Relaxed structures: amorphous SiO2/HfO2 with an oxide layer of 50% Eu and 50% Lu

Each slab has the added oxide between SiO2 below and HfO2 above. Learned potentials melted, quenched and relaxed it. DFT then relaxed only its middle, for up to 12 steps.

A slab (Eu4Hf24Lu4O108Si24), relaxed in r2SCAN:
164
Lattice="10.5 0 0 0 10.5 0 0 0 29" pbc="T T F"
O 5.556 5.339 5.308
O 2.915 6.08 5.334
O 3.831 10.454 5.347
O 4.749 7.971 5.428
O 6.627 9.704 5.451
O 1.243 9.675 5.582
Si 4.431 6.442 5.813
O 9.223 9.119 5.85
O 7.293 3.114 5.86
Si 5.069 9.499 5.887
O 1.045 4.351 5.968
O 0.517 7.113 5.966
Si 2.395 0.167 6.145
O 1.891 1.73 6.2
Si 1.555 5.878 6.224
O 9.864 2.401 6.271
Si 6.113 4.17 6.306
Si 0.204 8.68 6.358
Si 7.862 9.688 6.528
Si 0.844 2.901 6.705
Si 8.362 2.306 6.837
O 4.822 3.277 6.778
O 8.015 0.734 7.016
O 4.457 6.346 7.427
O 5.171 9.845 7.486
O 6.718 4.893 7.645
O 2.683 10.059 7.632
O 7.599 8.615 7.743
O 1.917 5.953 7.805
O 0.293 8.938 7.965
O 8.348 3.036 8.308
O 0.941 3.118 8.318
Si 4.509 2.993 8.358
Si 3.371 5.82 8.49
Si 4.021 10.445 8.467
O 3.85 1.557 8.557
Si 7.117 3.914 8.888
O 3.652 4.265 8.907
O 5.89 2.881 9.178
Si 7.485 8.588 9.36
Si 0.085 8.622 9.583
O 3.68 6.847 9.702
O 3.972 9.683 9.829
O 6.33 7.554 9.892
O 9.003 8.319 9.876
Si 0.827 3.062 9.953
O 7.025 10.007 10.03
O 0.858 7.3 10.2
O 7.536 4.556 10.273
O 0.582 9.94 10.42
O 1.214 4.599 10.452
O 1.77 1.831 10.587
O 9.909 2.748 10.576
Si 4.968 7.133 10.659
Si 1.118 6.029 11.19
Si 1.311 0.504 11.442
Si 4.104 9.858 11.401
Si 6.801 0.02 11.549
O 5.116 5.787 11.524
Lu 8.295 3.199 11.64
O 5.241 0.453 11.708
O 4.48 8.302 11.792
O 7.91 1.098 11.954
O 2.524 6.173 12.034
O 2.675 10.193 12.053
O 0 6.05 12.412
Si 3.908 5.354 12.539
O 7.02 9.311 12.647
O 0.546 0.805 12.818
O 3.858 3.824 12.875
O 10.146 8.673 13.121
Lu 9.157 10.468 13.437
O 8.921 3.589 13.576
Si 10.303 7.194 13.643
O 4.119 6.25 13.881
Lu 2.978 8.08 13.881
O 6.204 2.158 14.215
Si 6.451 9.071 14.201
O 4.891 9.531 14.37
O 1.221 6.947 14.511
O 1.847 2.918 14.615
Eu 0.282 4.469 14.624
O 9.218 6.625 14.667
O 6.466 7.525 14.694
Lu 4.33 2.996 14.752
O 7.733 9.706 15.01
O 9.835 1.081 15.094
Hf 7.582 3.219 15.055
O 6.232 4.615 15.091
Hf 1.473 1.102 15.2
O 2.104 9.605 15.181
Hf 5.18 6.212 15.633
O 3.539 1.192 15.764
O 3.662 7.686 15.936
O 9.309 4.052 16.177
Eu 8.178 7.774 16.323
Hf 3.972 9.8 16.286
O 4.046 4.616 16.399
O 7.544 2.028 16.734
Eu 1.378 7.44 16.883
Hf 9.304 1.02 17.02
O 0.884 1.403 17.108
O 1.347 5.054 17.065
O 6.4 6.554 17.219
O 9.875 9.425 17.159
O 5.731 9.534 17.197
O 9.798 6.692 17.477
Hf 9.863 4.766 17.95
Hf 3.125 4.689 18.095
O 2.852 9.361 18.053
O 9.521 2.539 18.381
O 2.795 2.867 18.595
O 2.869 6.669 18.613
O 8.143 0.211 18.706
Eu 7.199 2.487 18.937
O 8.017 4.74 18.857
O 7.932 8.066 19.014
Hf 6.413 9.554 19.017
Hf 0.998 2.254 19.052
Hf 6.579 6.063 19.111
Hf 9.628 9.22 19.098
O 5.274 4.574 19.347
O 0.701 8.028 19.531
O 0.468 4.17 19.598
Hf 2.824 8.323 19.622
O 0.242 0.46 19.668
O 5.644 0.751 19.654
O 5.243 7.852 19.655
O 1.625 2.462 21.256
O 6.875 2.462 21.255
O 1.626 5.963 21.259
O 6.876 5.964 21.256
O 1.629 9.457 21.261
O 6.877 9.46 21.257
O 9.598 2.461 21.449
O 4.349 2.47 21.45
O 4.347 5.973 21.452
O 9.599 5.965 21.452
O 4.349 9.468 21.452
O 9.6 9.462 21.452
Hf 0.214 0.713 21.739
Hf 5.464 0.718 21.738
Hf 0.214 4.214 21.739
Hf 5.463 4.221 21.738
Hf 0.218 7.714 21.744
Hf 5.466 7.72 21.741
Hf 2.878 2.469 22.84
Hf 8.126 2.462 22.839
Hf 2.878 5.969 22.844
Hf 8.129 5.963 22.841
Hf 2.881 9.467 22.845
Hf 8.13 9.462 22.841
O 1.583 0.719 23.214
O 6.831 0.717 23.213
O 1.582 4.219 23.214
O 6.832 4.217 23.213
O 1.587 7.713 23.22
O 6.837 7.714 23.215
O 4.024 0.72 23.263
O 9.274 0.712 23.263
O 4.025 4.22 23.265
O 9.274 4.211 23.262
O 4.03 7.721 23.271
O 9.278 7.714 23.269

A slab (Eu4Hf24Lu4O108Si24), relaxed in r2SCAN:
164
Lattice="10.5 0 0 0 10.5 0 0 0 29" pbc="T T F"
O 7.792 6.409 5.23
O 9.318 0.576 5.344
O 5.131 6.697 5.338
O 4.4 3.028 5.42
O 6.5 4.325 5.383
O 0.735 9.336 5.368
O 9.634 3.344 5.514
O 1.735 3.892 5.606
O 2.828 7.731 5.627
O 7.236 1.981 5.669
O 10.344 5.91 5.721
Si 6.416 5.857 5.805
Si 8.843 1.992 6.004
Si 5.953 2.95 5.985
O 9.013 8.357 5.984
Si 0.259 4.372 6.125
Si 9.833 9.723 6.08
Si 9.035 6.769 6.186
Si 2.049 9.017 6.225
Si 3.193 3.701 6.334
O 2.794 10.474 6.333
Si 3.943 6.858 6.441
O 3.531 5.275 6.815
O 6.294 5.914 7.434
O 3.059 2.506 7.456
O 9.304 1.963 7.573
O 5.747 2.725 7.574
Si 2.815 0.906 7.685
O 4.352 7.884 7.677
O 1.593 8.544 7.708
O 9.842 10.011 7.68
O 0.318 4.396 7.752
O 8.743 6.346 7.758
Si 10.226 0.905 8.407
O 1.346 0.961 8.376
Si 7.461 5.685 8.536
O 3.918 0.04 8.571
O 7.516 4.09 8.853
Si 4.228 8.965 8.908
O 7.262 1.195 9.045
Si 6.61 2.716 8.957
O 1.602 6.348 8.996
Si 0.879 4.92 9.174
Si 1.626 7.931 9.188
O 5.629 8.965 9.703
O 1.939 3.884 9.756
O 6.977 6.652 9.752
O 9.636 0.795 9.939
O 3.019 8.419 9.861
O 0.366 8.442 10.063
O 8.193 9.127 10.107
Si 8.053 0.422 10.229
O 5.851 2.811 10.326
O 10.254 5.099 10.308
Si 6.764 8.094 10.456
Si 9.57 8.459 10.991
Si 2.429 3.657 11.299
O 8.953 7 11.279
O 3.977 4.112 11.39
O 2.244 2.068 11.524
O 7.507 0.635 11.687
Si 9.643 5.535 11.741
Si 5.246 3.187 11.796
O 8.541 4.397 11.992
O 6.58 8.202 12.047
O 1.66 4.502 12.431
O 9.668 9.163 12.391
O 4.957 1.879 12.645
O 6.165 4.15 12.715
O 3.278 10.447 12.795
Si 2.34 1.271 12.926
O 10.246 6.023 13.149
Lu 5.579 10.437 13.131
Si 7.646 4.106 13.349
Eu 9.147 0.66 13.396
O 0.835 0.815 13.449
Eu 8.068 7.598 13.68
O 8.093 2.653 13.914
O 2.659 2.34 14.158
Hf 1.364 5.152 14.301
O 7.75 5.396 14.319
Eu 2.544 8.919 14.303
O 7.484 9.744 14.337
O 4.724 8.964 14.488
O 1.801 6.958 14.635
O 5.623 0.798 15.269
O 0.047 4.104 15.441
O 6.618 7.406 15.395
Lu 4.305 2.683 15.543
O 9.584 0.863 15.687
Lu 1.203 1.702 15.689
O 6.218 3.76 15.797
O 2.804 4.535 15.752
O 1.462 10.055 15.824
Hf 6.028 9.252 15.933
Eu 7.459 1.87 16.004
Hf 6.794 5.641 16.337
O 3.158 1.219 16.605
O 8.615 5.847 17.008
Lu 10.139 9.785 17.029
O 7.922 9.107 17.188
Hf 9.971 4.467 17.315
O 4.509 9.036 17.424
O 1.231 3.146 17.535
O 8.544 3.105 17.506
O 4.335 3.464 17.618
O 1.31 8.48 17.604
Hf 2.707 10.131 17.747
Hf 2.723 4.625 17.776
O 5.744 6.434 17.84
O 0.833 0.571 18.149
O 6.336 1.404 18.169
O 0.79 5.646 18.263
O 3.14 6.334 18.783
O 8.762 0.412 18.944
Hf 4.694 7.639 18.971
Hf 4.774 2.263 19.107
Hf 8.12 9.083 19.133
O 3.145 0.978 19.234
Hf 8.03 2.238 19.242
Hf 1.312 7.371 19.176
Hf 1.311 2.124 19.285
O 9.962 8.439 19.572
O 2.9 8.723 19.636
O 9.955 3.158 19.653
O 2.813 3.521 19.668
O 6.271 8.76 19.716
O 6.398 3.362 19.774
O 1.157 2.187 21.33
O 4.655 2.188 21.33
O 8.156 2.189 21.331
O 1.157 7.439 21.322
O 4.658 7.44 21.322
O 8.159 7.44 21.323
O 1.158 4.714 21.52
O 4.654 4.714 21.517
O 8.156 4.716 21.519
O 1.157 9.966 21.519
O 4.662 9.967 21.518
O 8.161 9.968 21.516
Hf 2.906 3.597 21.812
Hf 6.405 3.6 21.809
Hf 9.906 3.599 21.811
Hf 2.91 8.851 21.802
Hf 6.41 8.851 21.803
Hf 9.908 8.851 21.805
Hf 1.158 0.934 22.913
Hf 4.66 0.934 22.912
Hf 8.159 0.935 22.913
Hf 1.159 6.187 22.907
Hf 4.657 6.187 22.905
Hf 8.157 6.187 22.907
O 2.905 2.227 23.288
O 6.403 2.232 23.285
O 9.909 2.23 23.285
O 2.908 5.037 23.337
O 6.405 5.042 23.331
O 9.906 5.039 23.334
O 2.906 7.48 23.275
O 6.408 7.482 23.277
O 9.91 7.48 23.279
O 2.91 10.285 23.332
O 6.412 10.288 23.334
O 9.906 10.286 23.337

A slab (Eu4Hf24Lu4O108Si24), relaxed in r2SCAN:
164
Lattice="10.5 0 0 0 10.5 0 0 0 29" pbc="T T F"
O 3.676 7.601 5.463
O 3.082 10.198 5.597
O 5.307 5.463 5.678
O 2.122 2.226 5.76
O 2.661 4.949 5.753
O 0.123 4.007 5.955
O 5.762 9.239 5.97
Si 3.829 6.07 6.06
Si 4.127 9.036 6.142
O 0.396 0.261 6.188
O 7.866 4.524 6.212
O 7.292 7.121 6.203
Si 1.979 0.696 6.335
O 8.884 2.026 6.313
Si 1.704 3.715 6.316
O 8.358 9.813 6.267
Si 9.169 3.607 6.637
Si 6.698 5.622 6.559
Si 7.172 8.71 6.636
Si 9.377 0.523 6.765
O 3.804 6.419 7.643
O 4.008 9.13 7.759
O 2.336 0.606 7.93
O 1.901 3.538 7.919
O 6.119 5.39 8.111
O 9.402 3.874 8.222
O 7.287 8.563 8.27
O 9.405 0.626 8.392
O 8.967 6.445 8.506
Si 4.685 5.792 8.834
Si 3.455 10.267 8.754
Si 9.754 5.168 9.127
O 0.86 5.498 9.179
Si 8.414 7.812 9.18
O 4.608 0.813 9.277
Si 2.054 4.365 9.299
O 3.644 4.719 9.424
O 7.288 0.296 9.622
O 9.452 8.947 9.59
Si 8.87 10.491 9.734
O 5.02 6.82 10.01
O 2.75 9.643 10.093
Si 5.824 0.313 10.272
O 7.563 7.453 10.543
O 9.23 4.886 10.644
O 1.806 3.636 10.729
O 5.534 9.278 10.722
Si 5.988 7.723 10.911
O 9.414 0.53 11.136
O 6.965 3.663 11.195
O 5.921 1.313 11.516
O 4.226 3.304 11.666
Si 2.595 9.745 11.713
Si 5.776 2.858 11.928
Si 8.363 4.251 11.88
Si 2.742 3.937 12.037
O 1.188 10.376 12.152
O 2.889 5.545 12.289
Si 10.106 10.18 12.35
O 3.738 0.157 12.408
O 2.777 8.225 12.379
O 5.899 7.458 12.48
O 9.684 8.664 12.464
O 9.171 3.233 12.824
O 7.772 5.36 12.914
Si 2.678 6.817 13.282
O 2.265 3.134 13.352
Eu 8.103 7.497 13.361
O 5.802 2.919 13.557
O 7.062 9.775 13.622
Eu 4.837 9.06 13.692
O 9.59 0.419 13.764
Lu 3.808 1.869 13.911
O 1.282 6.606 14.064
O 3.852 7.043 14.367
Lu 6.473 4.68 14.595
Si 8.24 10.329 14.566
O 3.057 0.226 14.905
Eu 9.624 2.723 14.859
O 9.475 6.635 15.21
O 6.745 6.804 15.18
Si 0.564 6.408 15.517
O 7.995 1.068 15.59
O 8.533 9.071 15.595
O 7.979 3.861 15.695
O 4.827 9.097 15.916
O 4.815 4.684 15.982
O 0.723 4.844 16.046
O 4.503 2.024 16.099
Eu 4.823 6.913 16.461
Hf 3.924 0.153 16.619
O 1.096 7.583 16.564
Hf 8.127 7.079 16.696
Lu 7.867 10.274 17.334
Hf 4.141 3.479 17.418
O 6.738 8.422 17.503
O 2.266 2.556 17.583
O 9.862 2.81 17.62
O 6.727 5.797 17.576
O 9.934 0.128 17.8
Lu 7.972 3.821 17.795
O 2.788 5.166 17.84
O 9.323 5.596 17.846
O 5.792 0.286 17.901
Hf 0.911 4.002 17.937
O 2.415 10.182 17.896
Hf 0.662 8.966 18.023
O 9.287 8.153 18.159
O 5.912 3.508 18.513
O 7.87 1.897 18.945
O 4.56 7.231 18.939
O 4.075 2.098 19.262
Hf 6.017 8.762 19.323
Hf 2.373 1.118 19.404
Hf 9.76 1.312 19.375
O 1.035 7.558 19.394
Hf 5.951 1.431 19.494
Hf 6.079 5.577 19.455
Hf 2.655 6.253 19.48
Hf 9.407 6.603 19.518
O 0.871 2.398 19.685
O 0.826 5.063 19.764
O 7.39 7.268 19.774
O 7.893 4.785 19.945
O 7.479 10.083 19.868
O 0.734 10.255 19.913
O 4.203 4.93 20.012
O 4.483 10.05 19.983
O 2.509 0.858 21.543
O 6.01 0.861 21.537
O 9.5 0.861 21.54
O 2.511 6.11 21.547
O 6.014 6.113 21.549
O 9.503 6.111 21.551
O 2.514 3.581 21.736
O 6.011 3.584 21.741
O 9.509 3.585 21.739
O 2.513 8.831 21.739
O 6.015 8.831 21.742
O 9.511 8.831 21.739
Hf 0.762 4.698 22.028
Hf 4.263 4.698 22.03
Hf 7.76 4.701 22.033
Hf 0.761 9.946 22.024
Hf 4.264 9.945 22.023
Hf 7.762 9.947 22.023
Hf 2.512 2.109 23.126
Hf 6.01 2.107 23.126
Hf 9.508 2.11 23.125
Hf 2.513 7.361 23.131
Hf 6.014 7.36 23.136
Hf 9.511 7.361 23.135
O 0.754 0.814 23.496
O 4.264 0.811 23.496
O 7.757 0.814 23.497
O 0.763 3.254 23.548
O 0.763 6.064 23.503
O 4.262 6.063 23.505
O 7.759 6.064 23.513
O 4.259 3.253 23.555
O 7.76 3.256 23.555
O 0.762 8.507 23.553
O 4.263 8.506 23.553
O 7.765 8.509 23.558

A slab (Eu4Hf24Lu4O108Si24), relaxed in r2SCAN:
164
Lattice="10.5 0 0 0 10.5 0 0 0 29" pbc="T T F"
O 2.317 4.683 5.105
O 4.77 3.497 5.298
O 10.159 4.002 5.267
O 4.715 6.122 5.376
O 7.372 3.883 5.657
Si 3.841 4.795 5.697
O 1.594 2.268 5.879
Si 1.159 3.825 5.894
O 6.919 7.622 5.909
O 6.469 1.469 6.131
Si 6.066 3.047 6.181
Si 8.874 3.632 6.219
O 2.811 0.039 6.251
O 8.157 9.908 6.252
Si 5.41 7.195 6.386
O 8.982 2.022 6.512
O 4.389 8.449 6.454
O 9.612 7.793 6.666
Si 7.846 0.887 6.808
Si 8.081 8.376 6.793
Si 2.26 1.358 7.027
Si 3.17 9.232 7.144
O 3.602 4.779 7.296
O 1.856 8.238 7.311
O 1.033 4.197 7.48
O 8.996 4.578 7.542
O 3.384 2.216 7.84
O 5.712 3.369 7.753
Si 0.318 7.854 7.787
O 5.585 6.609 7.901
O 1.217 0.791 8.13
Si 4.162 3.597 8.239
O 7.768 0.681 8.393
Si 10.361 4.846 8.394
O 7.567 8.204 8.352
O 3.718 9.927 8.521
O 0.245 6.421 8.56
O 10.392 9.069 8.763
Si 6.421 7.338 9.059
Si 0.48 10.478 9.298
O 9.806 0.951 9.755
O 4.124 3.958 9.824
Si 8.231 0.648 9.929
O 10.218 4.406 9.942
O 5.392 8.262 9.91
O 7.092 6.266 10.033
Si 3.983 9.194 10
O 2.743 8.166 10.258
O 7.792 9.769 10.595
O 1.281 10.205 10.706
O 7.842 1.788 11.073
O 0.616 6.662 11.146
O 4.448 10.08 11.242
Si 4.189 4.662 11.298
Si 10.184 5.338 11.281
O 3.288 5.989 11.299
Si 2.181 7.186 11.447
Si 7.054 5.978 11.631
O 1.395 2.025 11.699
O 5.739 4.928 11.796
O 8.645 5.434 11.87
Lu 6.325 9.308 11.878
Si 0.929 0.505 12.063
O 9.818 0.456 12.415
O 3.291 3.741 12.371
O 0.549 4.473 12.404
O 6.796 7.308 12.491
Si 8.393 1.34 12.552
Si 1.731 3.315 12.573
O 2.121 7.787 12.921
O 7.256 0.329 13.219
O 1.474 0.014 13.529
O 8.934 2.457 13.583
O 1.373 3.008 14.125
Lu 0.622 8.421 14.257
O 9.952 6.658 14.452
Lu 10.11 4.524 14.574
Lu 10.495 1.207 14.797
O 9.442 9.802 15.052
Eu 7.451 0.078 15.506
O 4.177 1.673 15.518
O 8.115 4.754 15.596
Eu 2.859 3.299 15.829
Eu 8.395 7.086 15.929
Eu 3.155 10.405 16.017
O 9.403 2.537 16.064
O 0.953 4.864 16.148
O 6.666 8.624 16.149
O 1.434 8.799 16.118
O 1.499 1.505 16.305
O 6.847 2.181 16.3
Si 8.03 3.312 16.381
O 10.026 7.045 17.676
O 4.923 10.403 17.781
O 7.74 3.798 17.949
O 2.385 3.508 17.987
O 5.102 3.544 18.025
O 7.431 6.848 18.028
O 4.942 6.878 17.995
O 7.434 10.493 17.971
O 10.232 10.471 17.975
Hf 0.891 5.235 18.12
O 2.117 6.94 18.078
Hf 0.91 8.682 18.113
O 2.277 10.376 18.094
Hf 6.066 1.653 18.235
Hf 6.131 8.648 18.189
Hf 0.874 1.658 18.326
O 10.412 3.421 18.268
Hf 6.083 5.257 18.528
Hf 3.471 6.958 19.535
Hf 8.816 7 19.525
Hf 8.813 10.433 19.484
Hf 3.561 3.48 19.574
Hf 8.917 3.485 19.613
Hf 3.563 10.391 19.584
O 4.61 1.661 19.658
O 9.91 5.336 19.662
O 4.661 8.699 19.677
O 9.914 8.679 19.67
O 9.85 1.641 19.824
O 7.312 1.825 19.855
O 2.135 5.169 19.949
O 4.652 5.227 19.908
O 7.355 8.701 19.893
O 2.107 1.732 19.968
O 7.377 5.196 20.047
O 2.122 8.696 19.963
O 3.237 3.469 21.631
O 8.488 3.466 21.634
O 3.233 6.977 21.629
O 8.485 6.966 21.633
O 3.239 10.468 21.627
O 8.49 10.461 21.635
O 0.712 3.47 21.823
O 5.964 3.468 21.828
O 0.708 6.97 21.822
O 5.96 6.968 21.825
O 0.713 10.469 21.822
O 5.965 10.467 21.827
Hf 1.829 1.719 22.112
Hf 7.079 1.717 22.12
Hf 1.826 5.221 22.113
Hf 7.076 5.22 22.119
Hf 1.828 8.719 22.111
Hf 7.078 8.717 22.118
Hf 4.492 3.467 23.215
Hf 9.744 3.466 23.215
Hf 4.489 6.969 23.213
Hf 9.742 6.968 23.215
Hf 4.492 10.466 23.212
Hf 9.747 10.465 23.214
O 0.393 1.716 23.635
O 3.201 1.72 23.584
O 5.641 1.717 23.641
O 8.453 1.719 23.59
O 0.391 5.218 23.638
O 3.197 5.223 23.584
O 5.638 5.218 23.641
O 8.451 5.22 23.589
O 0.393 8.718 23.638
O 3.2 8.724 23.584
O 5.64 8.716 23.64
O 8.451 8.717 23.591

A slab (Eu4Hf24Lu4O108Si24), relaxed in r2SCAN:
164
Lattice="10.5 0 0 0 10.5 0 0 0 29" pbc="T T F"
O 1.498 8.148 5.166
O 4.139 8.991 5.296
O 9.318 9.075 5.268
O 6.758 9.815 5.535
O 3.448 6.298 5.586
Si 2.994 7.885 5.769
Si 0.307 8.926 5.957
O 0.81 10.486 6.06
Si 5.265 9.789 6.222
Si 8.231 9.89 6.194
O 5.073 0.924 6.396
O 8.931 0.849 6.586
O 4.364 3.748 6.627
O 0.397 2.699 6.838
Si 3.603 5.219 6.847
Si 0.012 1.104 6.949
Si 4.455 2.186 7.233
O 2.082 4.79 7.277
O 2.952 1.601 7.432
O 2.825 8.132 7.377
O 10.45 8.149 7.375
O 5.263 8.869 7.599
O 8.076 9.159 7.627
Si 1.056 3.74 7.947
O 4.382 6.175 7.954
O 8.307 6.559 8.046
Si 4.171 7.804 8.235
Si 9.045 8.014 8.205
O 0.596 0.721 8.447
O 5.297 2.321 8.632
O 6.665 4.502 8.747
Si 2.056 1.378 8.765
O 10.365 4.466 8.754
O 1.784 2.927 9.163
Si 7.446 5.821 9.265
Si 5.958 3.32 9.732
O 3.883 8.223 9.689
O 9.642 8.234 9.735
O 2.866 0.612 9.905
O 6.427 6.829 10.088
Si 10.062 4.915 10.291
O 8.516 5.35 10.384
O 4.605 3.807 10.617
O 6.976 2.66 10.773
O 0.409 6.209 10.773
Si 0.121 7.8 10.988
Si 3.395 8.17 11.173
O 1.782 8.2 11.275
O 10.279 3.748 11.377
Si 3.098 0.506 11.497
Si 5.944 6.982 11.657
O 3.969 9.611 11.722
O 4.28 7.001 11.84
Si 3.872 3.189 11.931
O 4.24 1.567 12.043
O 2.248 3.16 11.975
O 9.998 8.414 12.322
O 1.804 0.397 12.362
O 6.366 5.623 12.429
O 6.534 8.276 12.397
Si 0.703 3.111 12.584
Eu 8.072 2.167 12.658
O 10.231 1.924 13.074
O 4.467 3.916 13.257
Lu 5.433 10.011 13.462
O 7.456 0.294 13.579
Si 5.807 4.732 13.663
Eu 1.521 9.178 13.725
O 0.821 4.096 13.872
O 7.075 3.764 14.043
Eu 8.333 8.428 13.986
O 3.673 8.964 14.278
O 0.07 7.663 14.753
O 5.621 5.642 15.008
O 6.317 8.915 15.052
O 1.418 0.202 15.273
O 5.114 0.828 15.268
Si 0.653 4.073 15.479
Lu 7.611 4.959 15.819
Eu 4.574 7.704 15.808
O 9.561 4.025 15.909
O 1.315 5.497 15.902
O 8.211 6.911 15.947
O 8.728 9.574 15.887
Si 0.815 7.014 16.001
Lu 3.189 0.88 16.128
O 1.595 2.961 16.239
Hf 6.767 0.12 16.285
Lu 10.167 0.562 16.288
O 2.154 7.905 16.301
O 8.377 1.729 16.48
O 5.251 9.286 17.325
O 0.053 7.19 17.465
Hf 8.585 8.125 17.51
O 6.321 1.546 17.858
O 7.081 4.317 17.862
O 2.817 10.17 17.852
O 0.11 1.802 18.008
O 3.542 2.044 17.951
Hf 8.892 2.995 17.988
O 10.455 9.662 18.031
O 7.558 9.809 18.049
O 6.621 7.325 18.091
O 0.019 4.317 18.249
O 3.571 4.517 18.194
O 3.776 7.575 18.313
Hf 1.721 8.526 18.259
Hf 1.793 3.226 18.39
Hf 5.207 3.082 18.535
Si 5.296 8.259 18.71
O 8.793 6.935 19.28
O 8.607 1.759 19.521
Hf 7.011 0.477 19.576
Hf 10.392 0.471 19.628
Hf 3.383 0.609 19.577
Hf 7.034 5.811 19.583
Hf 10.431 5.763 19.599
Hf 3.5 5.924 19.629
O 1.659 6.935 19.557
O 1.772 1.764 19.822
O 5.276 9.544 19.865
O 5.132 1.71 20
O 5.391 4.453 20.029
O 5.311 6.984 19.995
O 1.796 4.485 20.066
O 8.693 4.519 20.06
O 1.727 9.679 20.061
O 8.78 9.826 20.182
O 3.492 0.349 21.699
O 0.007 0.357 21.705
O 7.012 0.351 21.704
O 0.008 5.606 21.7
O 3.508 5.602 21.703
O 6.99 5.605 21.704
O 0.002 3.083 21.902
O 3.501 3.073 21.886
O 6.996 3.079 21.892
O 0.007 8.329 21.892
O 3.505 8.325 21.894
O 7.008 8.329 21.902
Hf 1.755 4.196 22.183
Hf 5.247 4.198 22.187
Hf 8.749 4.194 22.185
Hf 1.756 9.447 22.185
Hf 5.255 9.44 22.183
Hf 8.758 9.448 22.191
Hf 0.003 1.61 23.288
Hf 3.499 1.609 23.28
Hf 6.999 1.612 23.283
Hf 0.007 6.862 23.282
Hf 3.504 6.859 23.287
Hf 7.003 6.858 23.288
O 5.249 0.318 23.647
O 1.751 0.318 23.66
O 8.757 0.32 23.662
O 1.756 2.761 23.711
O 5.246 2.759 23.711
O 8.745 2.759 23.71
O 1.756 5.569 23.654
O 5.249 5.566 23.665
O 8.752 5.569 23.651
O 1.754 8.011 23.712
O 5.253 8.008 23.714
O 8.759 8.009 23.714

A slab (Eu4Hf24Lu4O108Si24), relaxed in r2SCAN:
164
Lattice="10.5 0 0 0 10.5 0 0 0 29" pbc="T T F"
O 9.98 6.447 5.119
O 8.835 9.25 5.14
O 8.344 1.584 5.547
O 1.002 4.284 5.466
Si 9.176 7.733 5.758
O 4.013 0.08 5.921
O 3.7 4.014 5.883
O 8.813 4.104 5.861
O 5.351 8.254 5.914
O 2.123 1.965 5.986
Si 10.143 5.045 5.96
O 7.734 7.048 5.95
Si 8.335 0.041 6.069
O 6.27 3.27 6.131
Si 2.203 3.553 6.291
O 1.362 9.98 6.345
Si 7.845 2.907 6.382
O 6.756 10.362 6.408
O 5.545 5.747 6.501
Si 5.262 9.753 6.537
Si 2.582 0.539 6.574
Si 6.294 7.138 6.631
Si 5.084 4.227 6.699
O 10.095 8.07 7.055
O 9.394 0.018 7.324
Si 0.196 9.522 7.41
O 10.331 5.324 7.562
O 1.98 3.914 7.879
O 7.871 2.614 7.997
O 4.989 9.603 8.124
O 2.798 0.661 8.173
O 6.611 7.559 8.178
O 4.756 4.007 8.269
Si 0.583 4.335 8.609
O 10.26 2.956 8.782
O 0.914 9.46 8.859
Si 5.954 8.715 9.112
Si 8.863 2.301 9.237
Si 2.118 10.411 9.488
O 7.135 9.612 9.683
O 8.961 0.795 9.804
Si 4.873 3.53 9.786
O 0.81 5.281 9.896
O 5.348 2.036 10.23
O 3.045 9.312 10.229
O 3.209 6.569 10.335
O 5.975 4.572 10.415
O 5.278 8.052 10.427
O 1.696 1.02 10.649
O 8.461 3.1 10.607
O 3.458 3.899 10.558
Si 8.058 10.339 10.795
Si 3.728 8.025 10.909
Si 3.325 5.303 11.353
Si 0.572 5.259 11.478
O 8.805 9.231 11.741
O 7.176 0.824 11.778
Si 5.723 1.623 11.813
O 0.21 3.733 11.812
Si 9.355 2.888 11.95
Si 6.038 4.627 12.031
O 10.178 6.386 12.141
Si 1.206 1.031 12.246
O 10.043 1.42 12.285
O 2.004 5.397 12.313
O 4.666 0.682 12.53
O 4.548 5.319 12.454
O 6.968 5.82 12.54
O 3.522 8.012 12.502
O 5.909 3.092 12.587
Lu 8.398 7.309 12.727
O 1.168 9.992 12.759
O 8.481 3.607 13.061
O 1.957 1.768 13.485
Lu 3.348 9.931 13.527
Lu 9.679 10.07 13.873
Eu 4.949 6.742 14.287
O 8.009 8.627 14.329
Si 8.96 4.125 14.539
Eu 1.113 6.226 14.5
O 8.109 0.879 14.6
O 9.361 5.703 14.646
O 5.041 8.916 14.634
O 10.461 8.178 14.85
O 10.129 3.075 14.959
O 6.904 6.236 15.238
O 2.987 7.052 15.214
Hf 6.731 10.02 15.372
O 2.447 9.886 15.457
O 7.796 3.662 15.551
Lu 1.468 2.427 15.709
O 1.95 4.432 15.657
O 10.362 0.306 15.877
O 4.733 5.086 15.974
Hf 8.486 7.343 15.996
O 5.018 0.308 16.142
Hf 8.795 1.823 16.373
Hf 0.829 9.063 16.531
Hf 3.974 9.062 16.555
Hf 6.559 4.875 16.747
O 6.982 8.532 16.713
Hf 2.995 5.716 16.906
O 1.13 6.826 17.023
O 7.507 0.506 17.052
O 10.471 2.402 17.5
O 9.654 8.31 17.541
O 7.855 6.148 17.612
O 3.75 2.493 17.721
O 7.262 2.962 17.736
O 4.101 7.296 17.663
O 2.303 9.202 17.885
Eu 5.515 1.161 18.131
O 4.75 9.65 18.511
O 5.628 4.739 18.652
O 2.612 5.041 18.727
Hf 0.135 6.931 18.932
O 10.256 5.029 18.989
Eu 7.19 8.066 18.972
Hf 0.1 3.183 19.358
Hf 3.593 3.501 19.358
Hf 3.636 8.31 19.436
Hf 7.064 3.714 19.58
O 1.915 2.492 19.92
O 8.798 2.545 19.928
O 1.819 7.468 19.929
O 5.502 2.521 19.972
O 8.967 7.395 19.977
O 5.357 7.494 20.021
O 0.131 3.567 21.582
O 3.63 3.566 21.585
O 7.134 3.57 21.587
O 0.136 8.816 21.594
O 3.645 8.82 21.593
O 7.14 8.821 21.597
O 0.136 1.043 21.776
O 3.636 1.044 21.782
O 7.136 1.047 21.789
O 0.136 6.296 21.78
O 3.636 6.296 21.78
O 7.136 6.297 21.787
Hf 1.885 2.161 22.067
Hf 5.385 2.162 22.073
Hf 8.887 2.162 22.07
Hf 1.887 7.412 22.075
Hf 5.387 7.413 22.079
Hf 8.887 7.415 22.08
Hf 0.134 4.825 23.165
Hf 3.632 4.826 23.166
Hf 7.134 4.827 23.171
Hf 0.138 10.08 23.172
Hf 3.637 10.078 23.174
Hf 7.138 10.079 23.178
O 1.883 3.537 23.535
O 5.383 3.536 23.541
O 8.885 3.538 23.539
O 1.889 8.787 23.544
O 5.388 8.789 23.549
O 1.884 0.729 23.598
O 5.384 0.729 23.603
O 8.891 0.73 23.6
O 1.885 5.976 23.596
O 5.382 5.976 23.602
O 8.887 5.977 23.6
O 8.888 8.789 23.552
